Relaxed point defects in N6S5 (C2/c)

Each is one defect in a periodic cell, named by the atoms that it adds and removes. Nearby atoms may have rearranged, and its site needn't be the most stable one. Unless it was free, the lattice is the bulk crystal's, which may come from another functional.

Cl in place of one S atom (ClN36S29, charge +1), loosely relaxed in r2SCAN+rVV10:
66
Lattice="-6.602 0 -6.9225 0 11.0276 0 6.4014 5.5138 -7.2373" pbc="T T T"
N -0.181 7.049 -13.622
S -0.732 6.347 -12.369
N 1.826 14.936 -11.888
Cl 0.444 10.186 -11.814
N -1.28 7.05 -11.119
N 2.102 7.038 -10.757
S 2.695 14.191 -10.734
S -1.603 8.608 -10.615
N -2.271 12.558 -10.649
S -0.869 13.383 -10.591
N -0.197 9.433 -10.49
N 3.036 9.481 -10.214
N -1.201 3.935 -10.071
S 1.51 6.281 -9.468
N 0.022 12.618 -9.466
S -2.869 11.802 -9.36
N -4.295 7.165 -9.308
S 2.56 10.189 -8.935
S -1.735 4.644 -8.813
N 5.155 12.606 -8.401
S 3.682 6.297 -8.341
N 0.841 7.184 -8.321
S -0.65 11.786 -8.269
N -3.513 12.674 -8.179
S -4.965 6.285 -8.146
N 2.114 9.484 -7.636
N -2.274 3.955 -7.55
N 5.414 9.476 -7.263
S 6.022 13.364 -7.253
N 1.066 3.996 -7.189
S 1.697 7.901 -7.156
N 3.092 7.063 -7.055
N -3.28 9.496 -7.084
S 2.463 14.196 -7.1
S -2.609 2.373 -7.039
S -1.877 8.684 -7.005
N -1.216 12.576 -6.993
S -6.225 3.077 -6.906
N -5.58 7.026 -6.859
N 2.102 12.618 -6.587
N -2.213 7.1 -6.503
S 4.575 10.151 -6.126
N 3.331 3.914 -5.946
S 0.458 4.774 -5.922
N -5.263 3.829 -5.793
N -1.012 9.426 -5.849
S -3.883 10.279 -5.818
S -2.775 6.401 -5.255
S 1.514 11.925 -5.344
N -0.24 3.918 -4.758
S 2.636 4.768 -4.78
N 4.139 9.388 -4.841
S -1.701 10.279 -4.68
N 0.96 12.622 -4.091
N -3.356 7.094 -4.009
S 0.629 3.182 -3.602
N 0.027 7.061 -3.617
N 2.03 3.993 -3.51
S 1.414 7.894 -3.529
S -2.921 2.382 -3.422
N -2.309 9.502 -3.41
N 1.061 9.473 -3.029
S -0.563 6.265 -2.355
N -2.05 1.688 -2.25
S 0.509 10.15 -1.765
N -0.038 9.433 -0.516

Cl in place of one S atom (ClN36S29, charge -1), loosely relaxed in r2SCAN+rVV10:
66
Lattice="-6.602 0 -6.9225 0 11.0276 0 6.4014 5.5138 -7.2373" pbc="T T T"
N -0.272 7.218 -13.571
S -1.298 6.918 -12.395
Cl 0.713 10.365 -11.954
N 1.85 14.785 -11.926
N -2.071 9.58 -11.172
N 2.293 6.957 -10.852
N -0.952 7.275 -10.878
S -1.123 13.495 -10.672
S 2.686 14.093 -10.722
N -2.552 12.747 -10.574
N 0.453 9.632 -10.466
S -1.001 8.765 -10.261
N -1.337 4.063 -10.128
N 3.297 9.325 -10.109
S 1.535 6.114 -9.713
N -0.146 12.727 -9.631
N -4.211 7.255 -9.371
S -3.012 11.934 -9.273
S 2.207 9.932 -9.181
S -1.782 4.753 -8.83
N 0.68 6.892 -8.607
S -0.707 11.879 -8.39
S 3.554 6.109 -8.286
S -4.848 6.369 -8.193
N -3.54 1.734 -8.006
N 1.665 9.255 -7.891
N -2.238 4.043 -7.544
S 1.39 7.701 -7.384
N 1.171 3.897 -7.293
S 6.084 13.362 -7.297
N 2.763 6.874 -7.118
N -3.156 9.492 -7.055
N -1.154 12.652 -7.058
S 2.556 14.105 -7.077
S -2.539 2.475 -6.966
S -6.379 3.214 -6.891
N -5.468 7.128 -6.925
S -1.733 8.726 -6.882
N 5.217 9.542 -6.949
N 2.167 12.528 -6.58
N -2.087 7.122 -6.444
N -5.172 4 -6.056
S 0.501 4.732 -6.097
N 3.325 3.833 -5.869
S 4.205 9.152 -5.771
S -3.872 10.204 -5.803
N -0.971 9.489 -5.677
S 1.505 11.886 -5.35
S -2.663 6.37 -5.233
N -0.301 3.927 -4.966
S 2.561 4.74 -4.791
S -1.757 10.303 -4.546
N 0.843 12.631 -4.177
N -3.261 7.02 -3.974
S 0.458 3.195 -3.732
N 0.13 7.082 -3.675
S 1.481 7.987 -3.572
N 1.849 4.013 -3.545
S -2.724 2.26 -3.332
N -2.367 9.467 -3.32
N 1.059 9.532 -3.019
S -0.435 6.278 -2.401
N -2.01 1.451 -2.107
S 0.499 10.199 -1.747
N -1.144 7.109 -1.235
N -0.036 9.467 -0.508

Cl in place of one S atom (ClN36S29, atomic moments summing to 0.6 μB), loosely relaxed in r2SCAN+rVV10:
66
Lattice="-6.602 0 -6.9225 0 11.0276 0 6.4014 5.5138 -7.2373" pbc="T T T"
N -0.236 7.093 -13.648
S -0.732 6.351 -12.361
Cl 0.536 10.207 -11.883
N 1.818 14.869 -11.878
N -2.398 9.336 -11.505
N -1.112 7.077 -11.03
N 2.22 6.983 -10.775
S 2.681 14.142 -10.712
N -2.386 12.619 -10.62
S -0.968 13.407 -10.617
S -1.361 8.612 -10.498
N 0.045 9.434 -10.468
N 3.184 9.415 -10.209
N -1.245 3.965 -10.081
S 1.569 6.225 -9.52
N -0.052 12.641 -9.515
N -4.287 7.185 -9.328
S -2.938 11.856 -9.318
S 2.487 10.129 -9.032
S -1.736 4.675 -8.808
N 0.806 7.09 -8.407
N 5.181 12.613 -8.414
S 3.672 6.28 -8.273
S -0.685 11.805 -8.3
S -4.938 6.301 -8.156
N -3.534 12.719 -8.105
N 1.925 9.444 -7.772
N -2.252 3.99 -7.532
S 6.039 13.359 -7.258
N 1.112 4.016 -7.238
S 1.595 7.874 -7.23
N 5.272 9.471 -7.174
N -3.267 9.506 -7.061
S 2.489 14.194 -7.106
S -2.586 2.414 -6.999
N 2.997 7.074 -7.048
N -1.2 12.596 -7.002
S -6.356 3.109 -6.924
N -5.549 7.05 -6.874
S -1.855 8.713 -6.948
N 2.087 12.62 -6.619
N -2.195 7.116 -6.487
S 0.495 4.802 -5.981
S 4.306 9.975 -6.023
N -5.254 3.823 -5.926
N 3.333 3.894 -5.929
N -1.027 9.456 -5.771
S -3.907 10.249 -5.79
S 1.489 11.937 -5.378
S -2.754 6.388 -5.254
N -0.234 3.949 -4.837
S 2.636 4.773 -4.784
S -1.749 10.291 -4.612
N 0.93 12.644 -4.133
N -3.325 7.061 -3.993
S 0.586 3.207 -3.651
N 0.042 7.049 -3.632
S 1.419 7.906 -3.552
N 1.987 4.015 -3.524
S -2.805 2.324 -3.394
N -2.349 9.491 -3.355
N 1.045 9.479 -3.04
S -0.535 6.261 -2.357
N -1.997 1.619 -2.176
S 0.505 10.155 -1.768
N -0.029 9.436 -0.517

One interstitial H atom (HN36S30, charge +1), loosely relaxed in r2SCAN+rVV10:
67
Lattice="-6.602 0 -6.9225 0 11.0276 0 6.4014 5.5138 -7.2373" pbc="T T T"
N -0.043 7.085 -13.609
S -0.632 6.387 -12.359
N 1.847 14.906 -11.891
S 0.341 10.36 -11.784
N -1.242 7.103 -11.154
N 2.087 7.001 -10.753
S -1.61 8.67 -10.661
N -2.201 12.548 -10.665
S 2.718 14.198 -10.72
N -0.215 9.518 -10.574
S -0.858 13.449 -10.507
N 3.014 9.463 -10.252
N -1.276 3.95 -9.895
S 1.516 6.278 -9.435
S -2.797 11.697 -9.435
N 0.052 12.66 -9.416
N -4.33 7.16 -9.304
S 2.62 10.189 -8.95
S -1.968 4.582 -8.682
S 3.729 6.295 -8.359
N 5.13 12.633 -8.393
N 0.904 7.211 -8.28
S -0.618 11.772 -8.264
N -3.547 12.471 -8.254
S -5.016 6.275 -8.161
N 2.234 9.495 -7.63
N -2.57 3.821 -7.476
N 5.482 9.47 -7.332
N 1.025 3.994 -7.185
S 6.006 13.366 -7.239
S -2.736 2.173 -7.057
N 3.169 7.058 -7.061
S 1.794 7.926 -7.134
N -3.261 9.433 -7.094
S 2.425 14.2 -7.111
S -6.195 3.089 -6.951
S -1.861 8.62 -6.996
N -1.276 12.515 -7
N -5.608 6.997 -6.85
N 2.081 12.615 -6.608
N -2.218 7.043 -6.473
H -4.437 4.284 -6.056
S 4.81 10.239 -6.084
N 3.302 3.915 -5.963
S 0.429 4.762 -5.91
N -0.994 9.374 -5.852
S -3.863 10.227 -5.835
N -5.311 3.873 -5.685
S 1.537 11.918 -5.349
S -2.777 6.383 -5.204
N 4.148 9.4 -4.919
S 2.632 4.772 -4.786
N -0.237 3.899 -4.731
S -1.68 10.252 -4.698
N 1 12.61 -4.085
N -3.341 7.088 -3.961
S 0.65 3.163 -3.589
N -0.004 7.08 -3.611
S -2.947 2.364 -3.454
N 2.042 3.996 -3.507
S 1.391 7.904 -3.527
N -2.286 9.503 -3.41
N 1.039 9.477 -3.012
S -0.603 6.287 -2.352
N -2.046 1.682 -2.297
S 0.502 10.149 -1.738
N -0.025 9.43 -0.482

One interstitial H atom (HN36S30, charge -1), loosely relaxed in r2SCAN+rVV10:
67
Lattice="-6.602 0 -6.9225 0 11.0276 0 6.4014 5.5138 -7.2373" pbc="T T T"
N 0.225 7.209 -13.588
S -0.958 6.543 -12.585
N 1.827 14.817 -11.852
S 0.316 10.438 -11.753
N -2.409 9.192 -11.615
N -0.886 7.025 -11.009
N 2.162 7.108 -10.856
S 2.718 14.105 -10.699
N -2.246 12.54 -10.605
S -0.854 13.372 -10.55
S -1.386 8.473 -10.509
N -0.156 9.609 -10.48
N -1.221 3.93 -10.084
N 3.266 9.424 -10.113
S 1.361 6.358 -9.681
N 4.317 7.038 -9.409
N -4.279 7.189 -9.374
N 0.029 12.687 -9.375
S -2.816 11.771 -9.319
S 2.619 10.111 -8.899
S -1.734 4.65 -8.831
N 0.664 7.2 -8.508
N 5.187 12.666 -8.383
S 3.461 6.19 -8.339
S -0.627 11.808 -8.21
N -3.491 12.644 -8.151
S -4.921 6.385 -8.145
N 1.947 9.42 -7.703
N -2.262 3.96 -7.556
S 1.475 7.843 -7.274
S 6.064 13.484 -7.285
N 1.076 3.987 -7.204
N 5.385 9.336 -7.209
N 2.807 6.961 -7.087
N -3.301 9.473 -7.059
S 2.464 14.175 -7.108
S -2.612 2.394 -7.026
S -1.882 8.688 -6.972
S -6.083 3.32 -6.862
N -5.51 7.222 -6.91
N -1.225 12.582 -6.931
N 2.087 12.591 -6.628
N -2.21 7.092 -6.495
H -5.228 1.321 -6.275
N 3.325 3.854 -5.936
S 0.493 4.763 -5.927
S 4.701 10.055 -5.925
N -5.319 4.227 -5.754
N -1.051 9.437 -5.797
S -3.933 10.199 -5.776
S 1.578 11.899 -5.353
S -2.732 6.357 -5.247
N -0.195 3.897 -4.764
S 2.668 4.747 -4.781
S -1.753 10.27 -4.626
N 1.049 12.61 -4.095
N -3.279 7.027 -3.977
S 0.664 3.163 -3.601
N 0.021 7.061 -3.612
S 1.418 7.895 -3.601
N 2.052 3.997 -3.497
S -2.819 2.323 -3.375
N -2.318 9.459 -3.361
N 1.094 9.486 -3.111
S -0.528 6.292 -2.309
S 0.495 10.208 -1.89
N -0.088 9.546 -0.635

One interstitial H atom (HN36S30, atomic moments summing to 0.7 μB), loosely relaxed in r2SCAN+rVV10:
67
Lattice="-6.602 0 -6.9225 0 11.0276 0 6.4014 5.5138 -7.2373" pbc="T T T"
N 0.166 7.219 -13.665
S -0.733 6.329 -12.567
N 1.815 14.817 -11.886
S 0.339 10.399 -11.83
N -2.432 9.233 -11.52
N -1.019 6.996 -11.174
N 2.308 7.003 -10.796
S 2.662 14.099 -10.703
N -0.047 9.473 -10.585
S -1.35 8.482 -10.54
N -2.428 12.592 -10.507
S -0.991 13.345 -10.54
N -1.223 3.922 -10.051
N 3.274 9.413 -10.107
S 1.568 6.232 -9.597
N -4.247 7.212 -9.43
N -0.084 12.601 -9.416
N 4.406 7.094 -9.298
S -2.972 11.827 -9.206
S 2.587 10.12 -8.928
S -1.739 4.656 -8.804
N 0.756 7.101 -8.525
N 5.259 12.673 -8.332
S 3.592 6.245 -8.209
S -4.846 6.404 -8.178
S -0.726 11.792 -8.197
N -3.577 12.696 -7.988
N 1.901 9.43 -7.738
N -2.288 3.994 -7.527
S 1.48 7.852 -7.284
S 6.165 13.497 -7.266
N 1.149 4.01 -7.242
N 5.226 9.346 -7.145
S 2.517 14.171 -7.097
N 2.849 7.028 -7.022
N -3.207 9.498 -7.042
S -2.603 2.448 -6.927
S -6.252 3.334 -6.947
N -5.406 7.236 -6.927
S -1.79 8.718 -6.898
N -1.232 12.613 -6.91
H -5.398 1.24 -6.801
N 2.101 12.598 -6.624
N -2.129 7.119 -6.451
S 0.525 4.793 -5.988
N 3.345 3.85 -5.895
N -5.403 4.207 -5.892
S 4.634 10.103 -5.848
S -3.894 10.208 -5.777
N -1.013 9.469 -5.691
S 1.52 11.912 -5.377
S -2.695 6.375 -5.229
N -0.226 3.939 -4.859
S 2.644 4.74 -4.761
S -1.778 10.288 -4.552
N 0.948 12.63 -4.142
N -3.294 7.032 -3.974
S 0.57 3.188 -3.665
N 0.024 7.039 -3.603
S 1.411 7.883 -3.644
N 1.967 3.998 -3.505
S -2.72 2.318 -3.31
N -2.392 9.481 -3.307
N 1.083 9.479 -3.166
S -0.492 6.292 -2.276
S 0.533 10.208 -1.934
N 0.014 9.561 -0.638

One interstitial Li atom (LiN36S30, charge +1), relaxed in r2SCAN+rVV10:
67
Lattice="-6.602 0 -6.9225 0 11.0276 0 6.4014 5.5138 -7.2373" pbc="T T T"
N -0.203 6.966 -13.588
S -0.919 6.314 -12.371
S 0.513 10.123 -12.018
N 1.781 14.733 -11.823
N -2.398 9.638 -11.476
N -1.546 7.108 -11.219
N 2.368 7.105 -10.938
N 0.034 9.281 -10.738
S 2.693 14.033 -10.663
S -1.454 8.683 -10.556
S -1.243 13.39 -10.626
N -2.706 12.785 -10.292
N -1.174 3.974 -10.081
N 3.325 9.449 -10.109
S 1.554 6.3 -9.774
N -0.2 12.512 -9.736
N -4.228 7.257 -9.38
S -3.061 11.948 -8.978
S 2.607 10.135 -8.932
S -1.656 4.743 -8.844
N 0.738 7.146 -8.693
S -0.647 11.816 -8.373
S 3.525 6.202 -8.313
S -4.846 6.343 -8.213
N 1.88 9.42 -7.781
N -3.408 1.748 -7.624
N -2.158 4.089 -7.543
S 1.428 7.839 -7.393
N 1.345 3.997 -7.28
S 6.068 13.291 -7.301
N 2.781 6.972 -7.128
N 5.091 9.362 -7.14
N -0.889 12.738 -7.079
N -3.294 9.389 -7.03
S 2.698 14.169 -6.989
N -5.484 7.053 -6.919
S -1.833 8.678 -6.92
S -2.22 2.576 -6.842
N 2.263 12.609 -6.489
N -2.096 7.08 -6.444
N -5.423 3.755 -6.072
S 0.623 4.819 -6.102
S 4.773 10.315 -5.876
Li -4.5 1.715 -5.781
N -1.038 9.482 -5.758
S -3.96 10.087 -5.754
N 3.425 3.903 -5.748
S 1.515 11.956 -5.313
S -2.681 6.335 -5.232
N -0.244 3.999 -5.028
S 2.605 4.789 -4.69
S -1.794 10.256 -4.583
N 0.8 12.684 -4.163
N -3.292 6.978 -3.976
S 0.44 3.258 -3.754
N 0.098 7.055 -3.677
S 1.447 7.956 -3.594
N 1.833 4.047 -3.492
S -2.63 2.381 -3.326
N -2.367 9.433 -3.329
N 1.027 9.506 -3.045
S -0.428 6.219 -2.411
N -1.997 1.564 -2.096
S 0.447 10.139 -1.771
N -1.162 6.994 -1.218
N -0.084 9.388 -0.536
S 0.045 3.039 -0.103

One interstitial Li atom (LiN36S30, charge -1, atomic moments summing to 1.3 μB), loosely relaxed in r2SCAN+rVV10:
67
Lattice="-6.602 0 -6.9225 0 11.0276 0 6.4014 5.5138 -7.2373" pbc="T T T"
N -0.049 7.124 -13.562
S -0.668 6.415 -12.346
N 1.852 14.9 -11.912
S 0.291 10.339 -11.75
N -1.321 7.108 -11.143
N 2.143 6.876 -10.747
S -1.718 8.683 -10.676
N -2.208 12.557 -10.686
S 2.705 14.17 -10.727
N 3.182 9.311 -10.462
N -0.342 9.525 -10.529
S -0.894 13.534 -10.475
N -1.345 3.96 -9.888
S -2.82 11.713 -9.473
S 1.504 6.198 -9.441
N 0.001 12.688 -9.385
N -4.317 7.177 -9.318
S 2.667 10.156 -9.179
S -1.866 4.651 -8.564
N 5.18 12.695 -8.351
S 3.69 6.234 -8.267
N 0.858 7.157 -8.34
S -0.648 11.742 -8.276
N -3.551 12.508 -8.291
S -4.961 6.32 -8.128
N 2.212 9.469 -7.833
N -2.488 3.797 -7.323
S 1.747 8.01 -7.257
N 5.501 9.495 -7.328
N 1.078 3.986 -7.193
S 6.071 13.442 -7.22
S -2.733 2.198 -7.078
N -3.239 9.511 -7.1
S 2.473 14.198 -7.095
N 3.072 7.053 -7.044
S -1.842 8.674 -7.003
N -1.307 12.439 -6.99
S -6.115 3.177 -6.845
N -5.541 7.093 -6.846
N 2.119 12.606 -6.633
N -2.205 7.125 -6.546
S 4.786 10.257 -6.108
N 3.31 3.893 -5.905
S 0.449 4.764 -5.942
N -0.995 9.409 -5.818
S -3.858 10.261 -5.825
N -5.322 3.968 -5.641
Li -3.262 4.065 -5.385
S 1.526 11.896 -5.405
S -2.717 6.446 -5.236
N 4.073 9.399 -4.966
N -0.267 3.894 -4.794
S 2.617 4.736 -4.735
S -1.694 10.271 -4.664
N 0.945 12.587 -4.159
N -3.305 7.115 -3.948
S 0.578 3.128 -3.633
N -0.003 7.078 -3.59
N 1.963 3.955 -3.493
S 1.39 7.905 -3.535
S -2.86 2.205 -3.446
N -2.305 9.509 -3.391
N 1.053 9.489 -3.033
S -0.585 6.315 -2.302
N -2.019 1.553 -2.214
S 0.53 10.205 -1.775
N 0.01 9.505 -0.506

One interstitial Li atom (LiN36S30, atomic moments summing to 0.7 μB), loosely relaxed in r2SCAN+rVV10:
67
Lattice="-6.602 0 -6.9225 0 11.0276 0 6.4014 5.5138 -7.2373" pbc="T T T"
N -0.202 7.014 -13.719
S -0.871 6.298 -12.41
S 0.539 10.145 -12.015
N 1.791 14.704 -11.797
N -2.361 9.629 -11.464
N -1.433 7.114 -11.152
N 2.352 7.081 -10.93
N 0.069 9.348 -10.713
S 2.72 14.018 -10.651
S -1.404 8.616 -10.564
S -1.236 13.38 -10.625
N -2.699 12.781 -10.282
N -1.175 3.969 -10.099
N 3.32 9.445 -10.106
S 1.547 6.287 -9.756
N -0.186 12.539 -9.716
N -4.237 7.235 -9.35
S -3.061 11.936 -8.974
S -1.672 4.723 -8.86
S 2.61 10.137 -8.928
N 0.746 7.135 -8.666
N 5.22 12.561 -8.473
S -0.643 11.815 -8.371
S 3.552 6.203 -8.31
S -4.877 6.337 -8.185
N 1.893 9.425 -7.771
N -3.422 1.725 -7.619
N -2.176 4.076 -7.555
S 1.456 7.842 -7.388
N 1.322 4.001 -7.282
S 6.051 13.325 -7.31
N 5.116 9.428 -7.16
N 2.805 6.974 -7.131
N -0.91 12.737 -7.077
N -3.324 9.385 -7.015
S 2.659 14.148 -6.992
N -5.515 7.068 -6.907
S -1.867 8.666 -6.931
S -2.252 2.567 -6.838
N -2.135 7.067 -6.451
N 2.205 12.588 -6.51
N -5.407 3.791 -6.077
S 0.619 4.829 -6.099
S 4.779 10.32 -5.862
Li -4.643 1.742 -5.776
N 3.404 3.87 -5.766
N -1.059 9.465 -5.773
S -3.981 10.077 -5.731
S 1.505 11.931 -5.308
S -2.693 6.317 -5.228
N -0.236 4.008 -5.019
S 2.62 4.788 -4.714
S -1.796 10.25 -4.593
N 0.82 12.687 -4.155
N -3.262 6.963 -3.955
S 0.459 3.264 -3.752
N 0.114 7.05 -3.673
S 1.469 7.947 -3.576
N 1.841 4.074 -3.503
S -2.658 2.376 -3.336
N -2.347 9.428 -3.329
N 1.041 9.503 -3.049
S -0.446 6.238 -2.404
N -2 1.564 -2.119
S 0.462 10.156 -1.781
N -0.074 9.419 -0.542
S 0.06 3.031 -0.126

One interstitial Mg atom (MgN36S30, charge +2), relaxed in r2SCAN+rVV10:
67
Lattice="-6.602 0 -6.9225 0 11.0276 0 6.4014 5.5138 -7.2373" pbc="T T T"
N 0.177 7.118 -13.524
S -0.548 6.406 -12.365
N 1.835 14.938 -11.869
S 0.547 10.285 -11.688
N -1.228 7.089 -11.168
N -2.244 12.569 -10.85
S -1.557 8.675 -10.706
S 2.71 14.259 -10.691
N 2.082 6.836 -10.572
S -0.973 13.548 -10.619
N -0.139 9.46 -10.508
N 3.264 9.248 -10.343
N -1.605 3.982 -9.95
S -2.795 11.665 -9.651
N -0.036 12.791 -9.543
N 4.354 6.954 -9.287
N -4.302 7.204 -9.273
S 1.423 6.225 -9.231
S 2.9 10.112 -9.085
S -2.079 4.592 -8.641
S -0.594 11.732 -8.475
N -3.519 12.463 -8.455
N 5.131 12.715 -8.455
N 0.874 7.278 -8.156
S 3.639 6.157 -8.08
S -5.024 6.353 -8.12
N 2.431 9.501 -7.774
N -2.45 3.728 -7.383
N 5.859 9.514 -7.325
S 5.972 13.458 -7.282
S -2.709 2.001 -7.206
N 0.935 3.94 -7.228
S 1.822 8.038 -7.09
S -1.888 8.736 -7.054
N -3.298 9.521 -7.102
N -1.264 12.35 -7.145
S 2.36 14.191 -7.035
N 3.101 7.064 -6.88
S -5.805 3.142 -6.801
N -5.631 7.115 -6.843
N 2.049 12.605 -6.56
N -2.247 7.139 -6.537
S 0.255 4.77 -6.05
S 5.121 10.283 -6.115
N -1.013 9.416 -5.878
N 3.083 3.945 -5.804
S -3.887 10.275 -5.811
N -4.993 3.917 -5.554
S 1.362 11.923 -5.365
Mg -2.797 4.003 -5.245
S -2.799 6.538 -5.249
N 4.325 9.444 -5.024
N -0.602 3.915 -4.941
S 2.291 4.778 -4.709
S -1.686 10.271 -4.7
N 0.632 12.633 -4.21
N -3.345 7.143 -3.96
S 0.216 3.144 -3.695
N 0.061 7.122 -3.648
N 1.554 4.007 -3.498
S 1.46 7.951 -3.522
N -2.282 9.527 -3.405
S -2.877 2.006 -3.287
N 1.087 9.529 -3.031
S -0.551 6.355 -2.374
S 0.518 10.221 -1.78
N -0.055 9.522 -0.534

One interstitial Mg atom (MgN36S30), loosely relaxed in r2SCAN+rVV10:
67
Lattice="-6.602 0 -6.9225 0 11.0276 0 6.4014 5.5138 -7.2373" pbc="T T T"
S -0.666 6.344 -12.331
S 0.506 10.053 -11.982
N 1.833 14.698 -11.786
N -2.365 9.677 -11.407
N -1.576 7.093 -11.2
N 2.411 7.112 -10.998
N 0.044 9.246 -10.692
S -1.322 13.337 -10.564
S 2.752 14 -10.631
S -1.468 8.552 -10.546
N 3.306 9.474 -10.157
N -1.125 3.921 -10.082
N -2.797 12.819 -10.14
S 1.64 6.278 -9.791
N -0.282 12.451 -9.683
N -4.245 7.202 -9.306
S 2.577 10.147 -8.976
S -1.643 4.745 -8.891
S -3.128 11.94 -8.856
N 0.822 7.115 -8.712
S 3.675 6.273 -8.361
N 5.243 12.609 -8.448
S -0.709 11.805 -8.299
S -4.891 6.286 -8.16
N 1.885 9.419 -7.812
N -2.236 4.101 -7.612
N -3.453 1.736 -7.473
S 1.515 7.827 -7.422
N 1.363 4.027 -7.338
S 6.091 13.331 -7.273
N 2.897 7.008 -7.187
N 5.032 9.531 -7.154
N 6.118 6.994 -7.018
N -3.279 9.374 -7.004
N -0.932 12.786 -7.038
S 2.69 14.161 -7.032
N -5.506 7.012 -6.867
S -1.824 8.632 -6.916
S -2.242 2.655 -6.807
N 2.194 12.615 -6.541
N -2.127 7.05 -6.438
S 0.654 4.87 -6.167
N -5.502 3.631 -6.034
N 3.427 3.87 -5.791
N -1.015 9.429 -5.758
S 4.759 10.367 -5.805
Mg -4.831 1.667 -5.741
S -3.92 10.057 -5.71
S 1.489 11.983 -5.327
S -2.697 6.298 -5.218
N -0.217 4.061 -5.088
S 2.658 4.819 -4.754
S -1.737 10.212 -4.569
N 0.821 12.751 -4.171
N -3.25 6.953 -3.939
S 0.458 3.337 -3.797
N 0.116 7.03 -3.652
S 1.488 7.905 -3.552
N 1.85 4.124 -3.548
S -2.607 2.435 -3.397
N -2.309 9.404 -3.309
N 1.039 9.47 -3.06
S -0.46 6.245 -2.374
N -1.923 1.636 -2.206
S 0.513 10.139 -1.777
N 0.044 9.408 -0.508
S -0.117 3.026 -0.192

One interstitial Mg atom (MgN36S30, charge +1, atomic moments summing to 0.7 μB), loosely relaxed in r2SCAN+rVV10:
67
Lattice="-6.602 0 -6.9225 0 11.0276 0 6.4014 5.5138 -7.2373" pbc="T T T"
N -0.257 6.999 -13.749
S -0.883 6.285 -12.376
S 0.515 10.116 -11.988
N 1.801 14.712 -11.778
N -2.366 9.675 -11.424
N -1.518 7.136 -11.196
N 2.368 7.113 -10.986
N 0.043 9.315 -10.693
S -1.319 13.372 -10.606
S 2.73 13.995 -10.639
S -1.443 8.62 -10.541
N -2.779 12.816 -10.178
N -1.168 3.96 -10.091
N 3.338 9.445 -10.132
S 1.547 6.292 -9.805
N -0.256 12.488 -9.753
N -4.229 7.225 -9.342
S 2.623 10.136 -8.952
S -1.665 4.753 -8.876
S -3.083 11.942 -8.887
N 0.747 7.142 -8.729
N 5.243 12.561 -8.45
S 3.547 6.204 -8.356
S -0.65 11.816 -8.371
S -4.867 6.31 -8.187
N 1.888 9.415 -7.812
N -2.179 4.097 -7.577
N -3.382 1.742 -7.498
S 1.446 7.835 -7.428
N 1.361 4.009 -7.312
S 6.081 13.31 -7.282
N 2.8 6.969 -7.181
N 5.055 9.436 -7.129
N -0.851 12.772 -7.09
N -3.304 9.394 -7.003
S 2.697 14.156 -7.001
N -5.492 7.031 -6.893
S -1.843 8.664 -6.927
S -2.154 2.625 -6.815
N -2.121 7.069 -6.461
N 2.23 12.602 -6.507
S 0.644 4.847 -6.142
N -5.444 3.699 -6.029
Mg -4.667 1.687 -5.786
N 3.419 3.877 -5.756
N -1.03 9.451 -5.767
S 4.762 10.348 -5.827
S -3.941 10.065 -5.703
S 1.496 11.965 -5.313
S -2.686 6.314 -5.245
N -0.238 4.036 -5.072
S 2.619 4.803 -4.719
S -1.751 10.214 -4.565
N 0.794 12.721 -4.17
N -3.268 6.95 -3.973
S 0.431 3.302 -3.783
N 0.115 7.048 -3.664
S 1.478 7.932 -3.571
N 1.82 4.093 -3.518
S -2.612 2.394 -3.363
N -2.327 9.392 -3.314
N 1.042 9.489 -3.047
S -0.44 6.236 -2.393
N -1.986 1.56 -2.157
S 0.483 10.137 -1.77
N -0.018 9.401 -0.513
S -0.038 3.045 -0.138

One interstitial C atom (CN36S30, charge +2), loosely relaxed in r2SCAN+rVV10:
67
Lattice="-6.602 0 -6.9225 0 11.0276 0 6.4014 5.5138 -7.2373" pbc="T T T"
S -1.058 6.752 -12.865
N 0.549 6.518 -12.777
S 0.459 10.284 -12.163
C 1.307 6.7 -11.836
N -1.677 7.427 -11.627
N -2.393 9.892 -11.337
N 2.068 6.727 -10.879
N 0.095 9.336 -10.927
S 2.66 14.08 -10.818
S -1.437 8.743 -10.692
N -2.468 12.84 -10.529
S -0.988 13.493 -10.493
N 3.19 9.455 -10.092
N -1.131 4.054 -9.877
N -4.164 7.28 -9.552
S 1.545 5.831 -9.387
N -0.14 12.589 -9.44
S -3.08 11.988 -9.309
S 2.176 10.08 -9.065
S -1.77 4.705 -8.635
N 0.742 6.844 -8.557
S 3.659 6.212 -8.315
S -4.675 6.414 -8.305
S -0.87 11.777 -8.264
N 5.411 12.539 -8.236
N -3.695 1.74 -8.048
N 1.637 9.26 -7.868
S 6.082 8.95 -7.49
N -2.403 3.982 -7.436
N 1.244 4.003 -7.326
S 1.47 7.728 -7.313
N 2.89 6.982 -7.172
N -2.887 9.301 -7.164
S 6.346 13.382 -7.201
S 2.578 14.093 -7.155
N -5.196 7.168 -6.986
N 4.739 9.637 -7.044
S -2.725 2.407 -6.929
N -1.356 12.564 -6.945
S -1.499 8.535 -6.811
N 2.04 12.567 -6.668
N -5.701 3.928 -6.316
N -1.92 6.972 -6.329
S 0.644 4.816 -6.068
N 3.44 3.794 -5.989
S -3.684 10.05 -6.002
S 4.636 10.639 -5.745
N -0.833 9.357 -5.591
S 1.394 11.928 -5.422
S -2.605 6.28 -5.141
N -0.141 4.001 -4.938
N -4.477 9.222 -4.871
S 2.776 4.707 -4.847
S -1.704 10.237 -4.575
N 0.898 12.679 -4.176
N -3.272 6.991 -3.945
S 0.655 3.259 -3.725
S 1.408 7.994 -3.658
N 2.068 4.017 -3.582
N 0.038 7.125 -3.582
S -2.432 2.647 -3.288
N -2.426 9.503 -3.333
N 1.095 9.553 -3.068
S -0.373 6.283 -2.281
N -2.034 1.566 -2.213
S 0.539 10.194 -1.793
N 0.046 9.47 -0.524
